Relaxed structures from a DFT study of the aqueous cleavage of the Si-O bond of Si(OH)3-OAs(OH)2 (a cluster model of arsenic-doped oxide) by H3PO4; 3 further explicit waters

They can include metastable forms and fragments. Learned potentials proposed many of the starting structures.

The reactants' complex (1 As, 14 H, 13 O, 1 P and 1 Si atoms, singlet), relaxed in B3LYP-D4 in a continuum of water:
30
pbc="F F F"
O 2.962 -1.129 1.239
As 1.403 -1.481 2.147
O 0.506 -2.276 0.796
O 0.896 0.215 1.835
Si -0.284 1.304 2.141
O -0.263 2.388 0.929
O -1.721 0.562 2.368
O 0.002 2.199 3.486
O 1.882 0.365 -3.291
P 1.427 0.322 -1.755
O 0.698 -0.994 -1.58
O 2.799 0.287 -0.968
O 0.654 1.576 -1.436
O -2.126 -1.666 0.846
O -2.011 1.554 -1.957
O -1.841 -0.973 -1.638
H 3.53 -1.919 1.208
H 0.645 -1.81 -0.075
H 0.109 2.083 0.058
H -1.94 -0.237 1.831
H -0.191 1.803 4.349
H 2.178 1.24 -3.596
H -2.751 -2.359 1.11
H -2.216 1.815 -2.868
H 2.831 -0.274 -0.132
H -1.213 -2.05 0.931
H -1.031 1.679 -1.854
H -2.089 -1.231 -0.689
H -0.807 -1.025 -1.665
H -2.038 0.03 -1.772

The products' complex (1 As, 14 H, 13 O, 1 P and 1 Si atoms, singlet), relaxed in B3LYP-D4 in a continuum of water:
30
pbc="F F F"
O -2.07 -1.694 -0.376
As -2.195 -2.439 1.279
O -1.261 -3.923 0.813
O -0.822 -1.538 2.083
Si 1.494 1.336 -0.503
O 2.005 2.863 -0.584
O 2.246 0.619 0.741
O 1.685 0.487 -1.899
O -0.149 1.27 -0.35
P -1.41 1.62 0.524
O -1.69 3.073 0.593
O -2.576 0.837 -0.166
O -1.15 1.024 1.947
O 0.116 4.718 -0.64
O 0.373 -1.979 -1.558
O 1.564 -1.987 0.886
H -1.177 -1.805 -0.806
H -1.443 -4.628 1.458
H 1.331 3.601 -0.665
H 2.095 -0.355 0.858
H 2.579 0.367 -2.256
H 2.146 -2.715 1.152
H 0.067 -1.752 1.685
H -1.012 0.012 2.005
H -0.612 4.2 -0.216
H -0.207 4.932 -1.529
H 0.439 -2.627 -2.276
H 0.799 -1.158 -1.886
H -2.406 -0.161 -0.29
H 1.242 -2.196 -0.025

An intermediate (1 As, 14 H, 13 O, 1 P and 1 Si atoms, singlet), relaxed in B3LYP-D4 in a continuum of water:
30
pbc="F F F"
O -2.958 -0.417 -0.51
As -2.373 0.255 1.094
O -1.691 -1.333 1.754
O -0.81 0.678 0.374
Si 0.5 1.431 1.117
O 0.877 2.975 0.599
O 1.521 0.545 2.126
O -0.387 2.004 2.494
O 2.686 0.198 -2.331
P 1.241 0.198 -1.654
O 0.601 -1.159 -1.717
O 0.43 1.25 -2.493
O 1.556 0.739 -0.263
O -2.104 0.914 -2.726
O 2.207 -2.008 1.742
O 0.139 -2.529 0.348
H -3.929 -0.484 -0.493
H -2.368 -1.839 2.236
H 1.406 3.006 -0.211
H 1.314 0.681 3.063
H -0.965 2.759 2.316
H 2.705 -0.173 -3.229
H -2.311 0.355 -3.491
H 3.018 -2.065 1.214
H -0.578 1.089 -2.574
H -2.436 0.415 -1.937
H 2.039 -1.035 1.877
H 0.995 -2.388 0.912
H 0.289 -1.962 -0.51
H -0.615 -2.1 0.874

An intermediate (1 As, 14 H, 13 O, 1 P and 1 Si atoms, singlet), relaxed in B3LYP-D4 in a continuum of water:
30
pbc="F F F"
O -2.476 -0.713 0.541
As -2.609 0.294 -0.987
O -2.281 -1.198 -1.997
O -0.955 0.966 -1.005
Si 0.69 0.474 -1.257
O 0.411 -0.823 -2.232
O 1.18 1.992 -1.709
O 2.574 0.053 -1.633
O 1 0.12 0.368
P 0.885 -1.06 1.385
O 2.142 -1.829 1.563
O -0.265 -2.002 0.878
O 0.451 -0.401 2.741
O -1.071 2.957 0.948
O 3.414 -2.264 -0.788
O -1.765 0.963 2.595
H -2.412 -0.109 1.324
H -2.791 -1.143 -2.823
H -0.539 -1.072 -2.291
H 0.464 2.645 -1.691
H 2.901 -0.867 -1.356
H 3.208 0.694 -1.275
H -1.165 -1.549 0.72
H -0.406 0.144 2.724
H -1.034 2.342 0.179
H -1.573 1.803 2.094
H 3.002 -3.013 -1.247
H 2.983 -2.234 0.104
H -1.744 3.615 0.714
H -2.221 1.214 3.413

An intermediate (1 As, 14 H, 13 O, 1 P and 1 Si atoms, singlet), relaxed in B3LYP-D4 in a continuum of water:
30
pbc="F F F"
O -2.353 -1.348 0.616
As -2.928 -0.039 -0.459
O -2.659 -1.077 -1.911
O -1.254 0.865 -0.633
Si 0.449 0.638 -1.432
O -0.032 -0.638 -2.332
O 0.408 2.181 -2.009
O 2.17 0.49 -2.133
O 1.13 0.422 0.06
P 1.113 -0.585 1.297
O 2.517 -1.062 1.518
O 0.264 -1.837 0.796
O 0.42 0.113 2.443
O -0.999 2.238 1.539
O 3.784 -1.01 -0.853
O -2.112 -0.578 3.134
H -2.41 -1.069 1.583
H -3.187 -0.747 -2.661
H -0.979 -0.898 -2.28
H -0.444 2.632 -1.919
H 2.258 0.347 -3.089
H 2.842 -0.128 -1.641
H -0.715 -1.676 0.683
H -2.12 -1.313 3.766
H -1.18 1.487 0.178
H -0.451 3.033 1.456
H 4.65 -0.585 -0.754
H 3.398 -1.058 0.067
H -0.426 1.56 1.983
H -1.155 -0.363 2.988

An intermediate (1 As, 14 H, 13 O, 1 P and 1 Si atoms, singlet), relaxed in B3LYP-D4 in a continuum of water:
30
pbc="F F F"
O -2.486 -0.733 0.921
As -2.884 0.725 -0.103
O -3.19 -0.178 -1.597
O -1.109 1.188 -0.54
Si 0.437 0.534 -1.581
O -0.667 -0.538 -2.223
O 0.527 2.102 -2.103
O 1.819 -0.084 -2.402
O 1.151 0.223 -0.093
P 0.998 -0.712 1.148
O 2.324 -1.527 1.236
O -0.115 -1.764 0.804
O 0.733 0.065 2.393
O -0.194 2.567 1.523
O 3.312 -1.918 -1.097
O -1.824 -0.077 3.443
H -2.405 -0.457 1.879
H -2.318 -0.482 -1.969
H -0.296 -1.21 -2.813
H 1.32 2.289 -2.629
H 1.799 -0.082 -3.37
H 2.787 -1.283 -1.655
H -1.065 -1.396 0.791
H -2.087 0.809 3.734
H -0.789 1.804 0.191
H -0.912 2.895 2.085
H 3.113 -2.8 -1.449
H 2.746 -1.745 0.321
H 0.157 1.774 1.988
H -0.881 0.011 3.167
